Relaxed point defects in Zr3Sn7O20 (P2/c)

Each is one defect in a periodic cell, named by the atoms that it adds and removes. Nearby atoms may have rearranged, and its site needn't be the most stable one. Unless it was free, the lattice is the bulk crystal's, which may come from another functional.

Zr in place of one O atom (O159Sn56Zr25, charge +4), loosely relaxed in r2SCAN:
240
Lattice="0 11.4716 0 0.0404 5.7358 -10.4876 -24.0839 0 0.0497" pbc="T T T"
O -15.359 10.821 -10.153
O -5.866 10.888 -10.181
O -1.293 13.781 -10.183
O -5.871 16.634 -10.182
O -6.095 8.004 -10.095
O -1.311 8.015 -10.15
O -10.702 10.889 -10.069
O -1.071 10.885 -10.05
O -15.633 13.519 -10.15
O -6.092 13.741 -10.089
O -10.75 16.631 -10.059
O -1.079 16.599 -10.066
O -10.948 7.967 -10.023
O -20.638 8.121 -10.014
O -20.401 10.848 -9.959
O -10.896 13.738 -10.044
O -15.523 16.448 -9.99
O -15.832 7.84 -9.894
O -20.47 13.749 -9.927
O -20.243 16.715 -9.809
Sn -4.766 6.709 -9.265
Sn -2.413 9.576 -9.253
Sn -4.768 12.436 -9.266
Sn -2.426 15.309 -9.256
Zr -16.954 6.155 -9.24
Zr -0.018 6.747 -9.172
Sn -14.107 6.79 -9.163
Sn -11.911 9.594 -9.158
Zr -7.18 9.637 -9.206
Sn -14.239 12.377 -9.208
Zr -0.005 12.549 -9.168
Sn -11.959 15.292 -9.166
Zr -7.174 15.376 -9.202
Sn -9.601 6.705 -9.133
Sn -21.772 9.605 -9.085
Zr -16.723 9.838 -9.145
Sn -9.587 12.452 -9.141
Sn -19.363 12.335 -9.001
Zr -16.805 14.682 -9.037
Sn -21.588 15.364 -9.026
Sn -19.516 7.231 -8.678
O -3.672 5.145 -8.354
O -3.51 8.01 -8.354
O -3.671 10.878 -8.354
O -3.507 13.74 -8.365
O -13.303 5.126 -8.288
O -8.314 8.009 -8.299
O -13.257 10.831 -8.265
O -13.105 13.746 -8.264
O -8.309 13.752 -8.293
O -22.952 5.132 -8.19
O -8.552 5.137 -8.241
O -13.081 8.116 -8.176
O -22.96 10.899 -8.18
O -8.533 10.888 -8.237
O -22.682 13.753 -8.163
O -17.957 4.872 -8.115
O -22.728 7.999 -8.139
O -18.24 10.68 -8.13
O -17.92 13.411 -8.026
O -5.88 6.343 -7.561
O -15.561 6.397 -7.595
O -15.548 11.93 -7.607
O -5.874 12.08 -7.557
O -1.304 14.926 -7.558
O -6.107 9.234 -7.473
O -1.306 9.209 -7.539
O -6.103 14.97 -7.469
O -10.755 6.352 -7.443
O -1.082 6.356 -7.435
O -20.429 9.022 -7.431
O -15.797 9.144 -7.4
O -10.882 9.236 -7.415
O -10.737 12.087 -7.449
O -1.082 12.106 -7.445
O -10.934 14.972 -7.421
O -20.393 11.981 -7.272
O -15.643 14.805 -7.343
O -20.456 14.875 -7.345
O -20.462 6.248 -7.187
Sn -14.366 4.727 -6.578
Sn -4.776 4.794 -6.645
Zr -7.188 7.603 -6.581
Sn -2.427 7.658 -6.634
Sn -14.373 10.483 -6.565
Sn -4.775 10.524 -6.646
Zr -7.185 13.336 -6.584
Sn -2.434 13.394 -6.637
Zr -0.023 4.704 -6.545
Sn -9.621 4.79 -6.523
Sn -11.927 7.683 -6.496
Sn -9.603 10.544 -6.515
Zr -0.037 10.476 -6.533
Sn -11.983 13.384 -6.545
Sn -19.247 4.697 -6.42
Sn -21.749 7.624 -6.368
Sn -19.313 10.422 -6.38
Sn -21.668 13.367 -6.426
Zr -16.715 13.09 -6.263
Zr -16.635 7.58 -6.148
O -8.328 3.493 -5.676
O -3.518 3.489 -5.741
O -13.351 6.41 -5.746
O -3.685 6.355 -5.734
O -8.323 9.232 -5.672
O -3.517 9.223 -5.736
O -13.356 12.127 -5.694
O -3.682 12.087 -5.735
O -17.859 3.42 -5.606
O -22.699 3.5 -5.552
O -13.11 3.477 -5.629
O -8.565 6.367 -5.63
O -17.881 9.149 -5.591
O -13.117 9.226 -5.612
O -22.979 12.096 -5.574
O -8.546 12.097 -5.612
O -22.995 6.327 -5.539
O -18.138 6.293 -5.536
O -22.709 9.245 -5.535
O -18.176 11.955 -5.424
O -15.566 5.349 -4.993
O -15.609 11.048 -4.964
O -5.891 5.156 -4.942
O -1.312 8.032 -4.926
O -5.883 10.888 -4.939
O -1.315 13.766 -4.931
O -1.104 5.127 -4.814
O -10.754 5.164 -4.827
O -10.925 8.016 -4.767
O -6.116 8.002 -4.848
O -10.757 10.9 -4.819
O -1.109 10.869 -4.816
O -10.924 13.72 -4.813
O -6.112 13.735 -4.85
O -20.278 5.063 -4.658
O -20.543 8.013 -4.72
O -20.381 10.813 -4.681
O -20.544 13.733 -4.724
O -15.675 13.811 -4.667
O -15.585 8.133 -4.631
Sn -2.445 3.829 -4.011
Zr -7.195 3.893 -3.966
Zr -16.843 4.049 -3.967
Sn -4.791 6.7 -4.024
Zr -7.199 9.64 -3.96
Sn -2.447 9.566 -4.009
Sn -4.785 12.436 -4.024
Sn -11.947 3.813 -3.939
Sn -14.263 6.725 -3.931
Sn -9.609 6.712 -3.898
Zr -0.051 6.766 -3.904
Sn -11.983 9.6 -3.898
Sn -9.617 12.441 -3.895
Sn -14.334 12.457 -3.91
Zr -0.043 12.498 -3.922
Sn -21.677 3.844 -3.806
Sn -19.325 6.703 -3.814
Sn -21.684 9.557 -3.761
Zr -16.881 9.798 -3.798
Sn -19.375 12.424 -3.772
O -18.002 2.338 -3.065
O -3.525 2.262 -3.114
O -13.289 5.096 -3.114
O -3.7 5.136 -3.114
O -17.939 8.022 -3.066
O -8.327 8.013 -3.051
O -3.534 8.004 -3.117
O -3.693 10.877 -3.109
O -13.115 2.293 -2.992
O -8.341 2.276 -3.05
O -22.975 5.137 -2.954
O -8.555 5.142 -3.009
O -13.096 8.04 -2.987
O -13.378 10.825 -3.049
O -22.978 10.869 -2.951
O -8.563 10.882 -2.989
O -22.742 2.268 -2.945
O -22.733 7.992 -2.885
O -18.085 5.251 -2.811
O -18.244 10.892 -2.835
O -1.331 3.463 -2.301
O -15.448 6.325 -2.284
O -5.895 6.345 -2.312
O -1.329 9.2 -2.305
O -5.9 12.082 -2.319
O -10.944 3.516 -2.167
O -6.129 3.497 -2.226
O -15.712 3.557 -2.207
O -10.745 6.358 -2.203
O -1.133 6.368 -2.198
O -6.124 9.238 -2.227
O -10.932 9.258 -2.169
O -15.546 12.042 -2.24
O -10.775 12.08 -2.203
O -1.098 12.092 -2.186
O -20.549 3.48 -2.094
O -20.534 9.215 -2.053
O -15.818 9.226 -2.124
O -20.33 6.379 -2.048
O -20.377 12.108 -2.015
Zr -16.857 2.015 -1.497
Sn -2.445 1.92 -1.384
Sn -14.297 4.774 -1.373
Sn -4.797 4.789 -1.4
Zr -16.911 7.461 -1.401
Sn -2.466 7.669 -1.388
Sn -4.801 10.535 -1.4
Sn -11.983 1.931 -1.303
Zr -7.21 1.865 -1.338
Sn -9.617 4.806 -1.289
Zr -0.067 4.75 -1.312
Zr -7.202 7.607 -1.338
Sn -11.965 7.679 -1.296
Zr -0.026 10.439 -1.294
Sn -14.437 10.463 -1.304
Sn -9.632 10.537 -1.266
Sn -21.738 1.916 -1.211
Sn -19.31 4.769 -1.164
Sn -21.661 7.653 -1.146
Sn -19.337 10.518 -1.07
O -13.378 0.621 -0.461
O -3.707 0.62 -0.489
O -3.531 3.493 -0.492
O -13.238 6.323 -0.454
O -3.707 6.355 -0.489
O -3.545 9.23 -0.492
O -18.015 0.624 -0.44
O -8.586 0.633 -0.372
O -8.351 3.492 -0.431
O -8.564 6.365 -0.376
O -13.154 9.205 -0.377
O -8.342 9.235 -0.426
O -22.989 0.609 -0.332
O -13.167 3.419 -0.349
O -22.839 3.474 -0.317
O -17.907 3.499 -0.304
O -22.982 6.367 -0.324
O -22.702 9.245 -0.261
O -17.937 9.179 -0.289
O -18.132 6.273 -0.163

Zr in place of one O atom (O159Sn56Zr25, charge +6), loosely relaxed in r2SCAN:
240
Lattice="0 11.4716 0 0.0404 5.7358 -10.4876 -24.0839 0 0.0497" pbc="T T T"
O -10.791 11.094 -10.252
O -15.618 16.32 -10.274
O -5.876 10.888 -10.173
O -5.876 16.664 -10.189
O -6.112 8.004 -10.061
O -1.294 8.017 -10.148
O -1.069 10.86 -10.076
O -15.864 13.633 -10.127
O -1.293 13.743 -10.148
O -10.881 13.769 -10.081
O -1.071 16.594 -10.065
O -15.634 7.825 -9.993
O -20.503 8.003 -9.966
O -15.378 10.642 -10.033
O -20.522 13.731 -9.97
O -6.072 13.752 -10.034
O -10.759 16.65 -10.04
O -20.278 10.79 -9.903
O -20.329 16.567 -9.939
O -11.126 8.049 -9.777
Zr -14.235 9.186 -9.359
Sn -14.611 6.169 -9.274
Sn -14.422 12.668 -9.257
Sn -4.734 6.71 -9.249
Zr 0.009 6.751 -9.176
Zr -7.146 9.599 -9.213
Sn -2.392 9.569 -9.243
Sn -4.743 12.426 -9.239
Zr 0.016 12.483 -9.175
Sn -9.542 12.551 -9.184
Sn -11.936 15.28 -9.161
Sn -2.391 15.292 -9.24
Zr -7.127 15.403 -9.186
Sn -19.306 6.675 -9.058
Sn -9.611 6.671 -9.097
Zr -17.211 9.715 -9.141
Zr -17.027 15.225 -9.124
Sn -21.662 15.298 -9.053
Sn -21.66 9.55 -9.043
Sn -19.35 12.43 -9.025
Sn -11.05 9.867 -8.801
O -3.67 5.13 -8.363
O -8.891 10.63 -8.356
O -17.912 8.018 -8.266
O -8.328 7.969 -8.26
O -3.516 8.021 -8.332
O -3.681 10.861 -8.345
O -13.019 13.667 -8.275
O -3.511 13.738 -8.331
O -13.302 5.031 -8.249
O -22.94 5.131 -8.208
O -8.568 5.098 -8.215
O -22.712 7.988 -8.159
O -13.004 10.274 -8.199
O -22.945 10.858 -8.211
O -22.722 13.737 -8.16
O -17.945 13.654 -8.185
O -8.274 13.712 -8.235
O -18.129 5.156 -8.125
O -18.151 10.97 -7.994
O -5.876 6.331 -7.561
O -15.5 9.21 -7.636
O -5.942 12.021 -7.573
O -15.478 6.289 -7.481
O -6.144 9.244 -7.45
O -1.305 9.205 -7.533
O -10.79 11.939 -7.505
O -15.307 12.014 -7.545
O -1.077 12.089 -7.452
O -15.69 14.877 -7.498
O -1.307 14.938 -7.529
O -10.811 6.277 -7.435
O -1.079 6.357 -7.448
O -20.504 9.184 -7.356
O -20.51 14.914 -7.367
O -10.871 14.894 -7.43
O -6.082 14.974 -7.442
O -20.317 6.352 -7.304
O -20.384 12.075 -7.295
O -10.73 9.049 -7.069
Zr 0.003 4.728 -6.557
Sn -4.727 4.799 -6.634
Sn -2.4 7.659 -6.627
Sn -4.76 10.512 -6.63
Sn -2.401 13.386 -6.625
Sn -14.42 4.664 -6.506
Sn -9.589 4.734 -6.483
Zr -16.899 7.525 -6.487
Zr -7.142 7.583 -6.543
Sn -14.304 10.492 -6.456
Zr 0.004 10.461 -6.548
Zr -16.819 13.216 -6.465
Sn -11.94 13.355 -6.517
Zr -7.095 13.37 -6.531
Sn -19.296 4.734 -6.435
Sn -21.66 7.635 -6.439
Sn -19.364 10.502 -6.372
Sn -21.679 13.386 -6.43
Sn -9.491 10.555 -6.327
Sn -11.791 7.495 -6.221
O -17.89 3.442 -5.657
O -3.51 3.478 -5.719
O -13.351 6.375 -5.733
O -3.669 6.358 -5.73
O -17.89 9.22 -5.71
O -3.517 9.211 -5.716
O -3.697 12.096 -5.749
O -13.08 3.438 -5.634
O -8.276 3.497 -5.618
O -22.947 6.342 -5.586
O -8.592 6.389 -5.637
O -13.049 9.125 -5.595
O -8.24 9.228 -5.58
O -22.959 12.083 -5.582
O -13.241 12.064 -5.638
O -8.539 12.163 -5.585
O -22.727 3.481 -5.541
O -18.125 6.276 -5.498
O -22.717 9.213 -5.548
O -18.15 12.023 -5.456
O -5.884 5.179 -4.951
O -15.497 5.172 -4.853
O -1.309 8.013 -4.914
O -15.714 8.071 -4.898
O -15.504 10.937 -4.89
O -5.88 10.905 -4.93
O -1.321 13.74 -4.907
O -1.085 5.118 -4.827
O -10.768 5.207 -4.831
O -6.089 8 -4.807
O -1.093 10.859 -4.828
O -6.062 13.742 -4.796
O -15.695 13.766 -4.812
O -10.877 13.758 -4.8
O -20.327 5.088 -4.69
O -20.526 8.02 -4.748
O -10.724 10.928 -4.738
O -20.531 13.757 -4.741
O -10.837 8.029 -4.585
O -20.362 10.841 -4.646
Sn -2.411 3.823 -4.004
Sn -4.744 6.697 -4.005
Sn -14.414 6.818 -4.012
Sn -2.406 9.554 -4.002
Sn -4.728 12.42 -4.001
Sn -11.965 3.837 -3.914
Zr -16.9 3.946 -3.918
Zr -7.1 3.895 -3.923
Zr -0.012 6.743 -3.935
Zr -16.92 9.703 -3.924
Zr -7.112 9.654 -3.87
Sn -14.382 12.501 -3.928
Zr -0.01 12.486 -3.925
Sn -21.68 3.822 -3.814
Sn -19.343 6.696 -3.832
Sn -9.509 6.707 -3.839
Sn -21.697 9.552 -3.804
Sn -11.969 9.614 -3.849
Sn -19.34 12.453 -3.802
Sn -9.612 12.49 -3.814
O -13.267 5.214 -3.153
O -3.522 2.272 -3.086
O -3.694 5.116 -3.108
O -17.992 8.039 -3.101
O -3.513 8 -3.09
O -13.314 10.884 -3.063
O -3.674 10.858 -3.102
O -17.954 2.281 -3.033
O -13.1 2.292 -3.003
O -8.309 2.293 -3.003
O -22.951 5.129 -2.964
O -8.517 5.121 -3.011
O -8.27 8.023 -2.981
O -13.151 8.053 -2.989
O -22.977 10.859 -2.965
O -8.556 10.893 -2.953
O -22.732 2.26 -2.914
O -22.735 7.981 -2.922
O -18.126 5.228 -2.842
O -18.14 10.954 -2.842
O -1.319 3.468 -2.289
O -5.894 6.305 -2.317
O -15.535 6.384 -2.309
O -15.799 9.152 -2.263
O -1.321 9.198 -2.285
O -5.899 12.038 -2.322
O -15.77 3.483 -2.18
O -6.126 3.475 -2.152
O -10.71 6.362 -2.194
O -1.093 6.352 -2.202
O -6.068 9.216 -2.159
O -15.486 12.047 -2.237
O -1.101 12.092 -2.199
O -20.532 3.46 -2.118
O -10.946 3.497 -2.138
O -20.558 9.202 -2.113
O -10.978 9.264 -2.101
O -20.368 12.111 -2.065
O -10.759 12.118 -2.112
O -20.322 6.397 -2.043
Sn -14.428 4.856 -1.563
Zr -16.938 1.763 -1.381
Sn -2.415 1.926 -1.377
Sn -4.76 4.782 -1.377
Zr -17.03 7.525 -1.372
Sn -2.418 7.648 -1.375
Sn -14.423 10.366 -1.449
Sn -4.737 10.531 -1.371
Zr -7.185 1.809 -1.322
Zr -0.01 4.724 -1.309
Sn -9.579 4.792 -1.327
Sn -12.013 7.619 -1.299
Zr -7.124 7.584 -1.293
Zr -0.022 10.462 -1.304
Sn -21.686 1.913 -1.181
Sn -12.027 1.932 -1.243
Sn -19.339 4.772 -1.207
Sn -21.693 7.653 -1.19
Sn -19.346 10.512 -1.201
Sn -9.623 10.508 -1.234
O -13.228 3.513 -0.555
O -3.703 0.637 -0.482
O -3.533 3.474 -0.464
O -3.71 6.359 -0.48
O -3.523 9.212 -0.466
O -13.377 0.592 -0.367
O -17.966 3.422 -0.414
O -8.427 3.448 -0.375
O -13.408 6.337 -0.417
O -18.059 9.122 -0.412
O -8.337 9.211 -0.369
O -22.975 0.612 -0.342
O -8.6 0.628 -0.331
O -22.734 3.48 -0.292
O -22.96 6.339 -0.34
O -8.497 6.323 -0.349
O -13.201 9.141 -0.345
O -22.748 9.212 -0.293
O -18.159 0.573 -0.25
O -18.089 6.159 -0.141

Zr in place of one O atom (O159Sn56Zr25, charge +3, atomic moments summing to 0.8 μB), loosely relaxed in r2SCAN:
240
Lattice="0 11.4716 0 0.0404 5.7358 -10.4876 -24.0839 0 0.0497" pbc="T T T"
O -1.289 8.017 -10.165
O -5.844 10.871 -10.179
O -1.289 13.746 -10.164
O -5.847 16.621 -10.188
O -6.08 7.982 -10.095
O -10.656 10.93 -10.121
O -1.064 10.863 -10.083
O -10.849 13.672 -10.09
O -6.067 13.727 -10.085
O -15.405 16.522 -10.078
O -1.071 16.601 -10.072
O -10.912 7.929 -10.007
O -15.924 8.127 -10.037
O -15.439 10.718 -10.013
O -20.515 13.75 -9.969
O -15.745 13.675 -10.016
O -10.692 16.541 -10.027
O -20.535 7.999 -9.949
O -20.295 10.837 -9.896
O -20.347 16.589 -9.935
Sn -4.738 6.696 -9.268
Sn -2.391 9.566 -9.26
Zr -17.288 9.769 -9.301
Sn -4.739 12.425 -9.265
Sn -2.392 15.295 -9.258
Zr 0.02 6.765 -9.178
Zr -7.149 9.609 -9.211
Sn -14.385 12.481 -9.174
Zr 0.021 12.493 -9.177
Sn -11.904 15.168 -9.156
Zr -7.141 15.364 -9.207
Sn -14.15 6.335 -9.083
Sn -9.569 6.631 -9.129
Zr -14.405 9.047 -9.126
Sn -11.604 9.619 -9.065
Sn -9.533 12.449 -9.142
Zr -16.839 15.374 -9.074
Sn -19.295 6.693 -9.044
Sn -21.647 9.565 -9.04
Sn -19.307 12.482 -9.002
Sn -21.648 15.309 -9.042
O -3.656 5.13 -8.366
O -3.498 8.005 -8.359
O -3.658 10.863 -8.359
O -3.494 13.733 -8.357
O -8.296 7.967 -8.303
O -17.972 8.085 -8.259
O -13.32 10.717 -8.297
O -8.548 10.828 -8.25
O -8.263 13.724 -8.283
O -22.95 5.136 -8.216
O -8.516 5.101 -8.206
O -22.952 10.865 -8.217
O -13.013 13.608 -8.249
O -22.719 13.742 -8.159
O -17.934 13.747 -8.2
O -13.221 4.849 -8.139
O -18.153 5.174 -8.117
O -22.725 8.009 -8.146
O -18.156 10.996 -7.996
O -5.858 6.33 -7.567
O -5.866 12.059 -7.564
O -10.762 6.3 -7.452
O -1.079 6.36 -7.457
O -15.605 9.247 -7.489
O -6.096 9.218 -7.47
O -1.304 9.206 -7.543
O -10.746 11.99 -7.466
O -1.075 12.092 -7.458
O -1.302 14.939 -7.542
O -6.073 14.959 -7.469
O -15.548 6.187 -7.388
O -15.435 12.077 -7.442
O -15.711 14.882 -7.391
O -10.836 14.863 -7.412
O -20.352 6.36 -7.311
O -10.783 9.142 -7.315
O -20.526 9.217 -7.33
O -20.386 12.089 -7.299
O -20.523 14.937 -7.342
Zr -0.001 4.731 -6.563
Sn -4.744 4.788 -6.65
Zr -7.168 7.575 -6.578
Sn -2.407 7.656 -6.64
Sn -4.756 10.513 -6.648
Zr 0.008 10.456 -6.555
Zr -7.135 13.338 -6.567
Sn -2.404 13.386 -6.638
Sn -9.608 4.744 -6.497
Zr -16.86 7.535 -6.535
Sn -11.951 7.601 -6.472
Sn -9.539 10.539 -6.464
Zr -16.868 13.279 -6.468
Sn -11.944 13.35 -6.495
Sn -14.429 4.667 -6.446
Sn -19.289 4.769 -6.423
Sn -21.652 7.651 -6.428
Sn -19.323 10.516 -6.366
Sn -14.395 10.595 -6.416
Sn -21.666 13.388 -6.424
O -8.281 3.481 -5.659
O -3.504 3.478 -5.737
O -3.665 6.348 -5.741
O -13.332 6.354 -5.682
O -13.095 9.21 -5.677
O -8.273 9.214 -5.653
O -3.509 9.211 -5.734
O -3.671 12.082 -5.745
O -13.086 3.424 -5.586
O -17.929 3.488 -5.604
O -22.958 6.354 -5.594
O -8.567 6.359 -5.636
O -17.912 9.229 -5.635
O -22.969 12.089 -5.592
O -13.273 12.101 -5.587
O -8.523 12.112 -5.603
O -22.741 3.481 -5.545
O -18.153 6.337 -5.522
O -22.731 9.214 -5.529
O -18.191 12.066 -5.457
O -5.869 5.151 -4.949
O -1.313 8.012 -4.924
O -5.868 10.884 -4.942
O -1.316 13.745 -4.92
O -15.482 5.121 -4.754
O -10.737 5.134 -4.807
O -1.087 5.125 -4.835
O -15.74 8.014 -4.84
O -10.922 7.988 -4.773
O -6.091 7.984 -4.845
O -15.535 10.924 -4.79
O -10.713 10.872 -4.796
O -1.09 10.857 -4.836
O -15.728 13.745 -4.764
O -10.894 13.722 -4.764
O -6.073 13.728 -4.836
O -20.361 5.131 -4.698
O -20.532 8.028 -4.723
O -20.386 10.865 -4.659
O -20.549 13.75 -4.715
Sn -2.413 3.824 -4.017
Zr -7.146 3.883 -3.954
Sn -4.757 6.692 -4.025
Sn -14.416 6.757 -3.96
Sn -2.412 9.557 -4.016
Sn -4.747 12.421 -4.021
Sn -11.977 3.823 -3.886
Zr -16.895 3.907 -3.859
Sn -9.601 6.707 -3.897
Zr -0.005 6.757 -3.94
Zr -16.896 9.634 -3.871
Sn -11.991 9.578 -3.91
Zr -7.155 9.625 -3.941
Sn -9.598 12.43 -3.867
Sn -14.405 12.492 -3.874
Zr -0.006 12.492 -3.933
Sn -21.681 3.832 -3.828
Sn -19.298 6.72 -3.83
Sn -21.679 9.565 -3.796
Sn -19.325 12.446 -3.778
O -3.514 2.264 -3.111
O -3.681 5.123 -3.12
O -13.274 5.168 -3.066
O -3.511 7.996 -3.113
O -13.331 10.842 -3.077
O -3.673 10.86 -3.116
O -17.956 2.259 -2.995
O -13.132 2.306 -2.95
O -8.308 2.265 -3.038
O -22.968 5.135 -2.977
O -8.527 5.132 -3.031
O -17.965 8.003 -2.981
O -13.134 8.02 -3.021
O -8.301 7.993 -3.045
O -22.979 10.866 -2.967
O -8.532 10.857 -2.98
O -22.754 2.268 -2.912
O -18.189 5.191 -2.877
O -22.749 8.006 -2.911
O -18.168 10.901 -2.851
O -1.323 3.471 -2.298
O -5.88 6.317 -2.324
O -1.323 9.203 -2.296
O -5.879 12.055 -2.324
O -6.109 3.476 -2.206
O -10.722 6.334 -2.197
O -15.516 6.375 -2.224
O -1.092 6.357 -2.21
O -15.76 9.189 -2.159
O -10.941 9.206 -2.178
O -6.086 9.214 -2.217
O -15.485 12.068 -2.175
O -10.72 12.067 -2.174
O -1.104 12.091 -2.21
O -20.589 3.487 -2.117
O -15.764 3.492 -2.128
O -10.956 3.489 -2.116
O -20.363 6.425 -2.07
O -20.562 9.223 -2.085
O -20.367 12.107 -2.045
Sn -2.424 1.92 -1.391
Sn -14.413 4.825 -1.431
Sn -4.771 4.778 -1.401
Sn -2.423 7.65 -1.391
Sn -4.762 10.519 -1.399
Zr -16.908 1.782 -1.301
Zr -7.192 1.821 -1.335
Sn -12 1.864 -1.281
Zr -0.01 4.723 -1.317
Sn -9.57 4.778 -1.327
Sn -12.018 7.61 -1.313
Zr -7.171 7.582 -1.336
Sn -14.379 10.429 -1.349
Sn -9.631 10.478 -1.272
Zr -0.023 10.466 -1.308
Sn -21.683 1.918 -1.184
Sn -19.401 4.826 -1.234
Zr -16.909 7.581 -1.244
Sn -21.698 7.677 -1.181
Sn -19.308 10.503 -1.163
O -13.224 0.471 -0.489
O -3.69 0.616 -0.497
O -18.146 3.428 -0.488
O -3.525 3.476 -0.488
O -3.692 6.347 -0.497
O -3.521 9.212 -0.489
O -22.988 0.623 -0.351
O -8.552 0.576 -0.365
O -8.344 3.459 -0.425
O -13.346 6.31 -0.405
O -8.505 6.321 -0.376
O -13.134 9.12 -0.362
O -8.315 9.2 -0.421
O -22.744 3.488 -0.285
O -13.189 3.475 -0.324
O -22.966 6.35 -0.348
O -22.76 9.222 -0.276
O -17.968 9.188 -0.331
O -18.164 0.564 -0.229
O -18.085 6.16 -0.132
